Relaxed structures from a DFT study of interstitial H in amorphous Ga-Zn oxide (Ga:Zn = 1:5)

They can include metastable forms and reference structures, such as a clean host or a free molecule. Learned potentials proposed many of the starting structures, and made any amorphous part.

A periodic cell (Ga12HO78Zn60, charge -1), relaxed in r2SCAN:
151
Lattice="12.428 0 0 0 12.428 0 0 0 12.428" pbc="T T T"
Zn 2.88 1.649 0.046
Zn 4.759 9.351 0.135
O 5.792 7.666 0.194
O 3.147 3.598 0.369
O 0.132 8.134 0.488
O 9.789 3.453 0.638
Zn 5.879 5.656 0.581
O 0.639 11.579 0.649
O 6.237 3.585 0.685
Zn 2.666 11.458 0.692
Zn 6.613 12.111 0.744
Zn 7.545 7.857 1.018
Ga 9.489 10.101 1.129
O 8.65 11.752 1.117
Zn 8.031 2.716 1.176
Zn 9.429 5.379 1.228
O 0.006 4.941 1.331
Zn 1.891 4.676 1.381
Zn 0.106 9.864 1.412
O 7.696 5.988 1.618
O 2.292 6.88 1.65
O 3.811 10.111 1.655
O 2.534 0.774 1.761
Zn 4.662 3.536 1.926
Zn 11.202 3.585 1.999
Zn 0.272 6.846 1.964
Zn 0.633 0.528 2.082
O 8.154 9.235 2.282
O 10.843 9.893 2.389
O 5.134 5.366 2.473
Zn 2.749 8.69 2.481
O 6.284 12.341 2.634
O 12.198 2.179 2.79
Zn 8.316 0.093 2.89
O 8.105 2.097 2.99
Zn 3.475 6.088 3.08
Zn 4.912 11.005 3.056
O 10.031 4.653 3.231
O 1.13 9.511 3.151
O 2.431 4.405 3.259
Zn 6.883 5.534 3.414
Zn 3.311 1.066 3.534
O 4.684 2.53 3.609
O 11.817 7.03 3.581
Ga 11.106 10.909 3.839
O 0.112 12.118 3.822
Zn 6.353 1.597 3.872
Zn 0.937 3.304 3.961
O 3.611 7.771 3.981
Ga 7.739 9.034 3.996
Zn 11.19 1.18 4.139
O 9.729 12.118 4.157
Zn 8.897 3.341 4.323
O 7.031 7.304 4.327
O 6.076 9.895 4.308
Zn 1.822 11.03 4.262
O 3.602 11.766 4.261
Ga 11.023 5.664 4.458
Zn 0.117 8.469 4.631
Zn 3.498 3.597 4.789
Zn 5.317 8.104 4.802
O 2.149 2.039 4.861
O 7.398 4.394 4.923
O 12.286 4.417 5.183
O 11.389 9.91 5.318
O 7.096 0.618 5.388
O 10.119 2.12 5.401
Zn 6.368 11.341 5.529
O 8.604 9.058 5.629
Zn 2.712 8.15 5.691
Zn 8.337 6.984 5.831
O 10.154 6.445 5.858
O 1.958 9.922 5.852
Zn 8.951 0.562 5.962
O 1.014 7.333 6.039
O 2.951 4.566 6.337
Zn 1.193 5.384 6.366
Zn 11.445 3.127 6.5
O 4.44 7.919 6.546
Ga 9.985 9.91 6.491
Zn 1.958 1.494 6.652
Zn 7.044 4.35 6.814
O 7.179 6.404 7.254
O 5.973 10.805 7.303
O 9.183 11.433 7.261
O 1.153 12.32 7.44
O 10.175 4.085 7.536
Zn 5.118 6.407 7.452
Ga 1.903 10.673 7.462
O 0.537 2.599 7.691
Zn 10.596 5.914 7.69
O 7.643 2.707 7.761
Zn 0.32 7.761 7.808
O 3.565 1.527 7.947
Zn 3.658 3.671 7.908
O 11.007 9.167 7.88
Zn 4.973 9.251 7.883
O 5.347 4.595 7.968
Zn 4.589 12.213 8.017
O 0.156 5.807 8.104
Zn 12.22 0.9 8.404
O 3.529 10.588 8.389
O 10.333 1.396 8.457
Ga 9.296 2.918 8.562
Zn 7.431 11.021 8.591
O 1.218 9.389 8.743
Zn 6.469 1.789 8.871
O 9.38 6.652 9.004
Ga 7.405 7.191 8.954
O 5.481 7.731 9.03
Zn 0.532 4.098 9.093
Zn 9.896 12.095 9.074
O 7.91 9.023 9.249
O 5.983 0.034 9.363
Zn 9.778 8.487 9.356
Ga 11.995 9.973 9.361
Zn 2.522 1.689 9.557
O 2.538 3.75 9.565
O 11.82 11.739 9.682
Zn 5.944 4.69 9.893
Zn 2.796 9.826 10.107
O 5.588 2.85 10.182
O 9.068 3.493 10.31
O 8.568 11.476 10.256
O 7.226 6.003 10.394
O 11.376 8.65 10.389
Zn 9.112 5.479 10.585
O 11.894 3.776 10.679
Zn 4.947 7.318 10.831
Zn 4.964 11.952 10.943
O 1.581 1.28 11.073
Zn 7.752 9.847 11.098
Ga 2.993 4.607 11.162
O 4.619 5.438 11.228
O 3.351 8.422 11.296
O 3.236 11.227 11.3
Ga 10.464 2.869 11.373
O 1.58 5.745 11.449
Zn 0.026 0.146 11.473
O 10.751 1.098 11.655
Zn 9.078 0.176 11.816
Ga 5.963 2.265 11.842
Zn 12.141 5.304 11.814
O 6.155 10.631 11.931
O 10.319 6.098 12.046
Zn 10.769 8.034 12.077
Zn 1.919 7.51 12.182
O 4.745 0.977 12.287
O 7.514 1.33 12.251
O 8.879 8.735 12.269
H 10.643 10.469 12.383

A periodic cell (Ga12HO78Zn60, charge -1), relaxed in HSE06:
151
Lattice="12.428 0 0 0 12.428 0 0 0 12.428" pbc="T T T"
Zn 2.876 1.66 0.042
Zn 4.744 9.367 0.121
O 5.781 7.676 0.191
O 3.139 3.606 0.362
O 0.13 8.136 0.492
O 9.787 3.457 0.635
Zn 5.881 5.664 0.584
O 0.634 11.578 0.648
O 6.238 3.584 0.693
Zn 2.662 11.459 0.696
Zn 6.637 12.102 0.75
Zn 7.531 7.864 1.016
O 8.675 11.743 1.116
Zn 8.032 2.716 1.178
Zn 9.431 5.387 1.225
Ga 9.483 10.083 1.154
O 0.003 4.945 1.337
Zn 1.893 4.699 1.373
Zn 0.073 9.87 1.409
O 7.698 5.995 1.616
O 2.286 6.88 1.652
O 3.807 10.105 1.658
O 2.526 0.777 1.752
Zn 4.663 3.54 1.931
Zn 11.201 3.586 1.994
Zn 0.265 6.852 1.967
Zn 0.632 0.526 2.082
O 8.145 9.231 2.293
O 10.828 9.89 2.419
O 5.134 5.368 2.469
Zn 2.741 8.692 2.489
O 6.296 12.325 2.634
O 12.193 2.182 2.787
Zn 8.327 0.094 2.885
O 8.107 2.092 2.989
Zn 3.477 6.095 3.069
Zn 4.912 10.999 3.058
O 2.439 4.406 3.249
O 10.033 4.651 3.226
O 1.12 9.507 3.151
Zn 6.88 5.545 3.412
Zn 3.305 1.067 3.527
O 4.687 2.52 3.604
O 11.81 7.025 3.585
O 0.11 12.119 3.819
Zn 6.354 1.58 3.865
Zn 0.943 3.306 3.948
Ga 11.113 10.914 3.851
O 3.615 7.771 3.978
Ga 7.734 9.027 4.002
Zn 11.182 1.182 4.126
O 3.595 11.767 4.246
O 9.737 12.123 4.158
Zn 8.892 3.344 4.318
O 7.024 7.306 4.334
O 6.085 9.898 4.316
Zn 1.817 11.023 4.266
Ga 11.021 5.657 4.452
Zn 0.104 8.468 4.63
Zn 3.489 3.586 4.78
Zn 5.313 8.118 4.805
O 2.142 2.037 4.856
O 7.395 4.397 4.922
O 12.289 4.418 5.173
O 11.388 9.918 5.327
O 7.098 0.614 5.389
O 10.126 2.129 5.398
Zn 6.372 11.338 5.545
O 8.617 9.051 5.618
Zn 2.716 8.155 5.683
Zn 8.33 6.986 5.836
O 10.134 6.405 5.851
O 1.973 9.926 5.859
Zn 8.953 0.569 5.959
O 1.021 7.339 6.037
O 2.948 4.562 6.327
Zn 1.193 5.389 6.354
Zn 11.457 3.129 6.493
O 4.439 7.919 6.546
Ga 9.981 9.914 6.489
Zn 1.959 1.492 6.652
Zn 7.034 4.35 6.814
O 7.179 6.41 7.265
O 5.964 10.802 7.311
O 9.171 11.426 7.254
O 1.145 12.311 7.425
Zn 5.13 6.42 7.468
Ga 1.899 10.674 7.462
O 10.25 4.069 7.6
O 0.545 2.586 7.7
Zn 10.598 5.912 7.683
O 7.658 2.722 7.769
Zn 0.37 7.754 7.822
O 3.562 1.53 7.939
Zn 3.651 3.683 7.902
O 10.993 9.178 7.879
Zn 4.959 9.25 7.881
O 5.343 4.599 7.966
Zn 4.582 12.212 8.029
O 0.167 5.817 8.101
Zn 12.207 0.886 8.383
O 10.32 1.377 8.435
O 3.518 10.589 8.392
Ga 9.31 2.909 8.564
Zn 7.429 11.015 8.589
O 1.211 9.392 8.74
Zn 6.48 1.802 8.88
O 9.375 6.645 8.994
Ga 7.403 7.193 8.963
O 5.481 7.736 9.037
Zn 0.511 4.1 9.09
Zn 9.898 12.079 9.065
Zn 9.78 8.473 9.336
O 7.91 9.02 9.257
Ga 11.986 9.965 9.348
O 5.983 0.042 9.354
Zn 2.506 1.724 9.543
O 2.537 3.765 9.564
O 11.817 11.726 9.673
Zn 5.936 4.697 9.891
Zn 2.798 9.834 10.111
O 5.62 2.856 10.196
O 9.082 3.485 10.308
O 8.57 11.481 10.255
O 7.228 6.003 10.392
O 11.372 8.648 10.375
Zn 9.114 5.475 10.575
O 11.9 3.771 10.693
Zn 4.933 7.316 10.835
Zn 4.982 11.964 10.957
O 1.593 1.261 11.06
Zn 7.762 9.853 11.102
Ga 2.989 4.611 11.162
O 4.613 5.437 11.223
O 3.337 8.418 11.288
O 3.265 11.207 11.318
Ga 10.467 2.871 11.377
Zn 0.029 0.147 11.466
O 1.578 5.741 11.457
O 10.752 1.102 11.647
Zn 9.081 0.179 11.816
Zn 12.136 5.302 11.823
Ga 5.968 2.268 11.853
O 6.162 10.636 11.937
O 10.315 6.107 12.043
Zn 10.768 8.049 12.068
Zn 1.908 7.506 12.182
O 4.741 0.994 12.279
O 7.512 1.324 12.264
O 8.873 8.744 12.282
H 10.679 10.403 12.415

A periodic cell (Ga12HO78Zn60, charge -1), relaxed in r2SCAN:
151
Lattice="12.428 0 0 0 12.428 0 0 0 12.428" pbc="T T T"
O 9.021 8.892 0.018
O 5.792 7.712 0.103
Zn 4.803 9.436 0.062
O 3.123 3.591 0.302
O 0.051 8.154 0.448
Zn 5.863 5.69 0.493
O 9.727 3.481 0.614
O 6.227 3.62 0.685
O 12.343 11.753 0.667
H 11.38 11.863 0.759
Zn 7.498 7.868 0.939
Zn 6.756 12.082 0.88
Zn 3.404 11.722 0.963
O 8.89 11.828 1.144
Zn 7.987 2.768 1.222
Zn 1.888 4.786 1.267
Zn 9.413 5.43 1.256
O 12.398 4.954 1.389
Zn 0.113 9.82 1.415
Ga 9.221 10.067 1.447
O 7.67 6.047 1.613
O 2.456 0.789 1.665
O 2.197 6.988 1.712
O 4.062 10.079 1.803
Zn 4.596 3.582 1.891
Zn 11.149 3.568 1.964
Zn 0.193 6.862 1.968
Zn 0.615 0.576 2.096
O 7.798 9.296 2.309
O 10.801 10.006 2.337
O 5.074 5.422 2.361
Zn 2.82 8.769 2.52
O 6.418 12.322 2.745
O 12.172 2.205 2.769
Zn 8.405 0.19 2.993
O 8.119 2.146 3.023
O 2.494 4.396 3.13
O 9.974 4.656 3.136
Zn 3.447 6.141 3.056
O 1.128 9.578 3.078
Zn 5.044 11.001 3.256
Zn 6.761 5.537 3.377
Zn 3.304 1.16 3.466
O 11.569 7.103 3.506
O 4.725 2.546 3.578
Zn 0.959 3.381 3.839
O 0.136 12.154 3.813
Ga 11.134 10.96 3.871
Zn 6.409 1.653 3.986
O 3.599 7.776 4.014
Ga 7.532 8.955 4.032
O 3.567 11.861 4.127
Zn 11.195 1.254 4.173
O 9.798 12.182 4.244
Zn 1.818 11.086 4.306
Zn 8.86 3.446 4.352
Ga 10.973 5.632 4.385
O 6.835 7.246 4.377
Zn 0.102 8.465 4.493
O 6.033 9.92 4.579
Zn 3.52 3.63 4.739
O 2.133 2.105 4.763
O 7.208 4.319 4.866
Zn 5.208 8.124 5.003
O 12.307 4.447 5.086
O 11.445 9.901 5.295
O 10.139 2.275 5.387
O 8.706 8.84 5.381
O 7.225 0.626 5.478
Zn 2.637 8.114 5.713
O 9.844 5.834 5.79
Zn 8.274 6.914 5.806
O 0.941 7.285 5.814
O 2.178 9.961 5.809
Zn 6.453 11.391 5.776
Zn 9.062 0.635 6.201
O 2.956 4.58 6.274
Zn 1.213 5.396 6.332
Zn 11.496 3.227 6.441
Ga 9.991 9.64 6.402
Zn 1.978 1.432 6.516
O 4.292 7.899 6.695
Zn 6.947 4.402 6.778
O 1.042 12.278 7.085
O 7.177 6.412 7.319
O 9.166 11.088 7.257
O 10.608 8.247 7.403
Ga 1.748 10.627 7.424
O 5.839 10.746 7.442
Zn 0.111 7.775 7.547
Zn 10.466 5.944 7.645
Zn 5.114 6.439 7.56
O 0.55 2.485 7.744
O 7.665 2.821 7.728
O 3.471 1.546 7.875
Zn 3.606 3.684 7.872
O 10.059 1.143 8.019
O 10.605 3.985 7.965
O 5.306 4.593 7.987
O 0.125 5.83 7.969
Zn 12.078 0.752 8.083
Zn 4.7 9.271 8.058
Zn 4.411 12.207 8.179
O 0.626 9.447 8.267
Ga 9.334 2.816 8.502
O 3.282 10.62 8.568
Zn 7.402 10.889 8.594
Zn 6.489 1.861 8.836
Zn 0.138 4.13 8.974
Zn 9.992 11.773 8.966
O 9.376 6.593 9.132
Ga 7.432 7.178 9.051
O 5.507 7.759 9.078
Zn 9.91 8.493 9.171
O 5.966 0.115 9.326
Zn 2.149 1.888 9.315
O 7.967 8.99 9.329
O 2.447 3.848 9.497
O 11.842 11.821 9.535
Zn 5.895 4.688 9.906
Ga 0.19 10.086 9.992
O 5.608 2.838 10.217
O 8.555 11.523 10.189
O 9.034 3.359 10.264
O 7.201 5.949 10.47
O 11.079 9.198 10.455
Zn 9.067 5.359 10.593
Zn 2.475 10.117 10.555
O 11.921 3.715 10.769
Zn 4.81 7.361 10.809
O 1.665 1.144 10.951
Zn 5.223 12.001 10.987
Ga 2.942 4.615 11.095
Zn 7.913 9.864 11.103
Zn 12.406 0.337 11.198
O 4.556 5.465 11.193
O 3.289 8.459 11.314
Ga 10.416 2.88 11.393
O 10.678 1.102 11.608
O 1.568 5.728 11.634
O 3.696 11.067 11.634
Zn 8.969 0.239 11.696
Ga 5.935 2.27 11.887
Zn 12.109 5.281 11.86
Zn 10.756 8.006 11.916
O 10.293 6.1 12.03
O 6.39 10.679 12.024
Zn 1.896 7.57 12.213
O 7.475 1.317 12.338
Zn 2.838 1.7 12.335
O 4.717 0.987 12.391

A periodic cell (Ga12HO78Zn60, charge -1), relaxed in HSE06:
151
Lattice="12.428 0 0 0 12.428 0 0 0 12.428" pbc="T T T"
O 9.023 8.9 0.026
O 5.8 7.718 0.105
Zn 4.801 9.441 0.066
O 3.121 3.595 0.3
O 0.051 8.158 0.448
Zn 5.864 5.697 0.503
O 9.731 3.48 0.61
O 6.228 3.615 0.697
O 12.342 11.757 0.667
H 11.384 11.868 0.752
Zn 7.5 7.872 0.949
Zn 6.761 12.087 0.88
Zn 3.398 11.715 0.959
O 8.886 11.822 1.146
Zn 7.991 2.764 1.22
Zn 1.893 4.792 1.265
Zn 9.417 5.43 1.251
O 12.402 4.952 1.385
Zn 0.108 9.822 1.419
Ga 9.221 10.067 1.451
O 7.677 6.049 1.612
O 2.454 0.783 1.665
O 2.202 6.985 1.705
O 4.056 10.079 1.804
Zn 4.604 3.582 1.902
Zn 11.152 3.571 1.959
Zn 0.198 6.861 1.959
Zn 0.613 0.579 2.094
O 7.819 9.286 2.325
O 10.799 10.015 2.336
O 5.075 5.421 2.366
Zn 2.818 8.765 2.525
O 6.418 12.314 2.745
O 12.169 2.206 2.767
Zn 8.405 0.191 2.99
O 8.114 2.144 3.022
Zn 3.446 6.144 3.048
O 2.492 4.399 3.131
O 9.982 4.657 3.132
O 1.127 9.573 3.076
Zn 5.041 10.996 3.258
Zn 6.764 5.546 3.378
Zn 3.296 1.155 3.471
O 11.584 7.094 3.504
O 4.721 2.535 3.581
Zn 0.958 3.381 3.84
O 0.132 12.148 3.805
Ga 11.134 10.96 3.868
Zn 6.404 1.633 3.977
O 3.6 7.774 4.013
Ga 7.535 8.951 4.04
O 3.565 11.855 4.125
Zn 11.189 1.247 4.159
O 9.802 12.179 4.236
Zn 8.857 3.448 4.344
Zn 1.815 11.08 4.311
Ga 10.975 5.633 4.379
O 6.837 7.251 4.379
Zn 0.098 8.462 4.497
O 6.041 9.92 4.574
Zn 3.505 3.618 4.735
O 2.123 2.099 4.766
O 7.22 4.334 4.872
Zn 5.207 8.131 4.995
O 12.303 4.448 5.082
O 11.428 9.895 5.283
O 10.143 2.273 5.377
O 8.694 8.845 5.396
O 7.221 0.617 5.479
Zn 2.646 8.123 5.712
O 9.851 5.85 5.779
Zn 8.271 6.912 5.809
O 0.953 7.29 5.819
O 2.16 9.96 5.815
Zn 6.457 11.379 5.784
Zn 9.056 0.649 6.192
O 2.948 4.573 6.27
Zn 1.208 5.401 6.328
Zn 11.486 3.234 6.436
Ga 9.99 9.636 6.401
Zn 1.974 1.436 6.528
O 4.301 7.901 6.689
Zn 6.947 4.398 6.785
O 1.038 12.273 7.077
O 7.178 6.413 7.324
O 9.171 11.075 7.265
O 10.618 8.255 7.403
Ga 1.74 10.627 7.429
O 5.851 10.743 7.45
Zn 0.117 7.777 7.546
Zn 10.469 5.943 7.636
Zn 5.127 6.452 7.568
O 7.663 2.816 7.737
O 0.54 2.481 7.751
O 3.466 1.551 7.875
Zn 3.602 3.698 7.872
O 10.054 1.145 8.008
O 10.593 3.982 7.956
O 5.304 4.599 7.986
O 0.119 5.827 7.966
Zn 12.074 0.743 8.075
Zn 4.701 9.272 8.05
Zn 4.405 12.206 8.185
O 0.645 9.437 8.283
Ga 9.331 2.813 8.498
O 3.28 10.623 8.555
Zn 7.424 10.858 8.581
Zn 6.48 1.864 8.849
Zn 0.112 4.126 8.965
Zn 9.983 11.788 8.969
O 9.37 6.586 9.118
Ga 7.432 7.175 9.053
O 5.507 7.761 9.083
Zn 9.905 8.478 9.164
O 5.946 0.122 9.326
Zn 2.15 1.908 9.321
O 7.967 8.98 9.339
O 2.467 3.855 9.505
O 11.835 11.819 9.531
Zn 5.886 4.695 9.906
Ga 0.178 10.08 9.995
O 5.628 2.847 10.235
O 8.552 11.525 10.191
O 9.048 3.355 10.257
O 11.074 9.183 10.445
O 7.205 5.948 10.463
Zn 9.069 5.359 10.583
Zn 2.481 10.119 10.555
O 11.909 3.721 10.764
Zn 4.813 7.362 10.816
O 1.662 1.161 10.954
Zn 5.231 12.004 10.998
Ga 2.946 4.619 11.101
Zn 7.918 9.869 11.108
Zn 12.414 0.328 11.193
O 4.555 5.468 11.199
O 3.296 8.463 11.325
Ga 10.416 2.877 11.391
O 10.682 1.104 11.604
O 1.57 5.726 11.629
O 3.695 11.077 11.632
Zn 8.974 0.24 11.701
Ga 5.938 2.274 11.899
Zn 12.11 5.275 11.861
Zn 10.756 8.011 11.921
O 10.294 6.101 12.026
O 6.39 10.681 12.03
Zn 1.894 7.564 12.203
O 7.476 1.317 12.339
Zn 2.841 1.701 12.341
O 4.723 0.994 12.395
